Relaxed surfaces of SrRh2As2 (I4/mmm)

Miller indices refer to the conventional cell with roughly a = 4.0 Å, c = 12.3 Å. A slab's termination, or an adsorbate's site, needn't be the most stable one. Unless it was free, the lattice is the bulk crystal's, which may come from another functional.

A (103) slab (6 As, 6 Rh and 3 Sr atoms), relaxed in r2SCAN:
15
Lattice="4.0438 0 0 -2.0219 8.6033 0 0 0 22.5693" pbc="T T F"
As 2.022 0.035 8.23
Rh 2.022 2.445 8.206
As 0 3.565 8.208
Sr 2.022 6.083 8.496
Rh 0 0.831 9.248
Rh 0 7.928 10.596
As 0 5.515 10.988
Sr 2.022 2.901 11.285
As 0 0.287 11.581
Rh 2.022 6.478 11.973
Rh 0 4.972 13.321
Sr 0 8.322 14.073
As 2.022 5.767 14.34
As 0 2.238 14.361
Rh 2.022 3.357 14.364

A (103) slab with H added as an adsorbate (12 As, 1 H, 12 Rh and 6 Sr atoms), relaxed in r2SCAN with the first 16 atoms held:
31
Lattice="8.0875 0 0 -2.0219 8.6033 0 0 0 22.5693" pbc="T T F"
As 2.022 0.035 6.98
As 6.066 0.035 6.98
Rh 2.022 2.445 6.956
Rh 6.066 2.445 6.956
As 0 3.565 6.958
As 4.044 3.565 6.958
Sr 2.022 6.083 7.246
Sr 6.066 6.083 7.246
Rh 0 0.831 7.998
Rh 4.044 0.831 7.998
Rh 0 7.928 9.346
Rh 4.044 7.928 9.346
As 0 5.515 9.738
As 4.044 5.515 9.738
Sr 2.022 2.901 10.035
Sr 6.066 2.901 10.035
As 0.001 0.284 10.319
As 4.045 0.278 10.314
Rh 2.021 6.481 10.734
Rh 6.067 6.476 10.72
Rh 0.026 5.015 12.125
Rh 4.02 5.016 12.126
As 0.012 2.532 12.794
As 4.031 2.532 12.789
Sr 4.041 8.435 12.8
Sr 0.002 8.487 12.826
As 6.067 5.914 13.103
Rh 6.065 3.524 13.248
As 2.02 5.946 13.152
Rh 2.023 3.511 13.436
H 2.034 2.525 14.686

A (103) slab with H added as an adsorbate (12 As, 1 H, 12 Rh and 6 Sr atoms), relaxed in r2SCAN with the first 16 atoms held:
31
Lattice="8.0875 0 0 -2.0219 8.6033 0 0 0 22.5693" pbc="T T F"
As 2.022 0.035 6.98
As 6.066 0.035 6.98
Rh 2.022 2.445 6.956
Rh 6.066 2.445 6.956
As 0 3.565 6.958
As 4.044 3.565 6.958
Sr 2.022 6.083 7.246
Sr 6.066 6.083 7.246
Rh 0 0.831 7.998
Rh 4.044 0.831 7.998
Rh 0 7.928 9.346
Rh 4.044 7.928 9.346
As 0 5.515 9.738
As 4.044 5.515 9.738
Sr 2.022 2.901 10.035
Sr 6.066 2.901 10.035
As 0.001 0.261 10.325
As 4.043 0.295 10.331
Rh 2.008 6.475 10.719
Rh 6.079 6.455 10.713
Rh -0.002 4.957 12.1
Rh 4.044 4.998 12.053
As -0.006 2.522 12.594
Sr 0.024 8.339 12.839
Sr 4.01 8.315 12.835
Rh 2.121 3.375 13.131
Rh 5.966 3.387 13.145
As 2.036 5.776 13.112
As 6.049 5.787 13.117
As 4.046 2.059 13.777
H 4.04 2.074 15.309

A (103) slab (12 As, 12 Rh and 6 Sr atoms), relaxed in r2SCAN with the first 16 atoms held:
30
Lattice="8.0875 0 0 -2.0219 8.6033 0 0 0 22.5693" pbc="T T F"
As 2.022 0.035 6.98
As 6.066 0.035 6.98
Rh 2.022 2.445 6.956
Rh 6.066 2.445 6.956
As 0 3.565 6.958
As 4.044 3.565 6.958
Sr 2.022 6.083 7.246
Sr 6.066 6.083 7.246
Rh 0 0.831 7.998
Rh 4.044 0.831 7.998
Rh 0 7.928 9.346
Rh 4.044 7.928 9.346
As 0 5.515 9.738
As 4.044 5.515 9.738
Sr 2.022 2.901 10.035
Sr 6.066 2.901 10.035
As 0.001 0.268 10.322
As 4.043 0.298 10.339
Rh 2.006 6.481 10.728
Rh 6.082 6.462 10.726
Rh 0.001 4.931 12.104
Rh 4.044 5.038 12.068
As -0.004 2.45 12.721
Sr 0.014 8.35 12.821
Sr 4.024 8.336 12.827
Rh 2.098 3.378 13.136
Rh 5.988 3.387 13.141
As 2.028 5.795 13.109
As 6.061 5.803 13.117
As 4.046 2.146 13.408

A (103) slab with CO added as an adsorbate (12 As, 1 C, 1 O, 12 Rh and 6 Sr atoms), relaxed in r2SCAN with the first 16 atoms held:
32
Lattice="8.0875 0 0 -2.0219 8.6033 0 0 0 22.5693" pbc="T T F"
As 2.022 0.035 6.98
As 6.066 0.035 6.98
Rh 2.022 2.445 6.956
Rh 6.066 2.445 6.956
As 0 3.565 6.958
As 4.044 3.565 6.958
Sr 2.022 6.083 7.246
Sr 6.066 6.083 7.246
Rh 0 0.831 7.998
Rh 4.044 0.831 7.998
Rh 0 7.928 9.346
Rh 4.044 7.928 9.346
As 0 5.515 9.738
As 4.044 5.515 9.738
Sr 2.022 2.901 10.035
Sr 6.066 2.901 10.035
As 0 0.295 10.323
As 4.044 0.291 10.325
Rh 2.021 6.472 10.721
Rh 6.067 6.485 10.725
Rh -0.049 4.994 12.112
Rh 4.096 4.994 12.113
As -0.075 2.518 12.827
As 4.118 2.51 12.838
Sr 0.002 8.437 12.809
Sr 4.037 8.428 12.793
Rh 2.022 3.445 13.09
As 2.024 5.85 13.084
As 6.067 5.997 13.155
Rh 6.065 3.608 13.666
C 6.069 3.308 15.485
O 6.069 3.133 16.624

A (103) slab (12 As, 12 Rh and 6 Sr atoms), relaxed in HSE06+D4 with the first 16 atoms held:
30
Lattice="8.0875 0 0 -2.0219 8.6033 0 0 0 22.5693" pbc="T T F"
As 2.022 0.035 6.98
As 6.066 0.035 6.98
Rh 2.022 2.445 6.956
Rh 6.066 2.445 6.956
As 0 3.565 6.958
As 4.044 3.565 6.958
Sr 2.022 6.083 7.246
Sr 6.066 6.083 7.246
Rh 0 0.831 7.998
Rh 4.044 0.831 7.998
Rh 0 7.928 9.346
Rh 4.044 7.928 9.346
As 0 5.515 9.738
As 4.044 5.515 9.738
Sr 2.022 2.901 10.035
Sr 6.066 2.901 10.035
As 0.002 0.24 10.295
As 4.041 0.279 10.313
Rh 6.076 6.447 10.69
Rh 2.011 6.469 10.687
Rh 0 4.917 12.044
Rh 4.044 5.017 12.023
As -0.002 2.413 12.534
Sr 0.015 8.282 12.758
Sr 4.014 8.271 12.772
Rh 2.083 3.34 13.01
Rh 6.005 3.342 13.01
As 2.023 5.747 13.038
As 4.045 2.133 13.137
As 6.066 5.75 13.051

A (103) slab with H added as an adsorbate (12 As, 1 H, 12 Rh and 6 Sr atoms), relaxed in HSE06+D4 with the first 16 atoms held:
31
Lattice="8.0875 0 0 -2.0219 8.6033 0 0 0 22.5693" pbc="T T F"
As 2.022 0.035 6.98
As 6.066 0.035 6.98
Rh 2.022 2.445 6.956
Rh 6.066 2.445 6.956
As 0 3.565 6.958
As 4.044 3.565 6.958
Sr 2.022 6.083 7.246
Sr 6.066 6.083 7.246
Rh 0 0.831 7.998
Rh 4.044 0.831 7.998
Rh 0 7.928 9.346
Rh 4.044 7.928 9.346
As 0 5.515 9.738
As 4.044 5.515 9.738
Sr 2.022 2.901 10.035
Sr 6.066 2.901 10.035
As 0.001 0.245 10.299
As 4.042 0.268 10.294
Rh 6.078 6.45 10.671
Rh 2.01 6.465 10.679
Rh 0 4.955 12.037
Rh 4.045 5.003 12.01
As -0.003 2.506 12.434
Sr 0.031 8.296 12.784
Sr 3.995 8.282 12.775
Rh 2.089 3.366 13.019
Rh 6.001 3.376 13.032
As 2.032 5.744 13.048
As 6.057 5.753 13.045
As 4.046 2.103 13.58
H 4.052 2.065 15.114

A (103) slab with H added as an adsorbate (12 As, 1 H, 12 Rh and 6 Sr atoms), relaxed in HSE06+D4 with the first 16 atoms held:
31
Lattice="8.0875 0 0 -2.0219 8.6033 0 0 0 22.5693" pbc="T T F"
As 2.022 0.035 6.98
As 6.066 0.035 6.98
Rh 2.022 2.445 6.956
Rh 6.066 2.445 6.956
As 0 3.565 6.958
As 4.044 3.565 6.958
Sr 2.022 6.083 7.246
Sr 6.066 6.083 7.246
Rh 0 0.831 7.998
Rh 4.044 0.831 7.998
Rh 0 7.928 9.346
Rh 4.044 7.928 9.346
As 0 5.515 9.738
As 4.044 5.515 9.738
Sr 2.022 2.901 10.035
Sr 6.066 2.901 10.035
As 0 0.258 10.289
As 4.046 0.251 10.281
Rh 2.02 6.465 10.689
Rh 6.068 6.462 10.677
Rh 0.018 5.019 12.07
Rh 4.025 5.022 12.072
As -0.007 2.56 12.607
As 4.049 2.566 12.599
Sr 4.043 8.375 12.746
Sr 0.005 8.442 12.766
As 6.069 5.889 13.048
As 2.017 5.918 13.083
Rh 6.065 3.519 13.183
Rh 2.022 3.477 13.265
H 2.031 2.347 14.377

A (103) slab with CO added as an adsorbate (12 As, 1 C, 1 O, 12 Rh and 6 Sr atoms), relaxed in HSE06+D4 with the first 16 atoms held:
32
Lattice="8.0875 0 0 -2.0219 8.6033 0 0 0 22.5693" pbc="T T F"
As 2.022 0.035 6.98
As 6.066 0.035 6.98
Rh 2.022 2.445 6.956
Rh 6.066 2.445 6.956
As 0 3.565 6.958
As 4.044 3.565 6.958
Sr 2.022 6.083 7.246
Sr 6.066 6.083 7.246
Rh 0 0.831 7.998
Rh 4.044 0.831 7.998
Rh 0 7.928 9.346
Rh 4.044 7.928 9.346
As 0 5.515 9.738
As 4.044 5.515 9.738
Sr 2.022 2.901 10.035
Sr 6.066 2.901 10.035
As 0 0.274 10.291
As 4.042 0.274 10.296
Rh 2.021 6.462 10.677
Rh 6.067 6.473 10.689
Rh -0.046 4.979 12.057
Rh 4.091 4.983 12.059
As -0.07 2.509 12.68
As 4.112 2.503 12.688
Sr 4.039 8.38 12.746
Sr -0.001 8.38 12.755
Rh 2.021 3.422 13.017
As 2.023 5.807 13.014
As 6.067 5.958 13.093
Rh 6.064 3.566 13.511
C 6.064 3.195 15.309
O 6.065 2.983 16.434
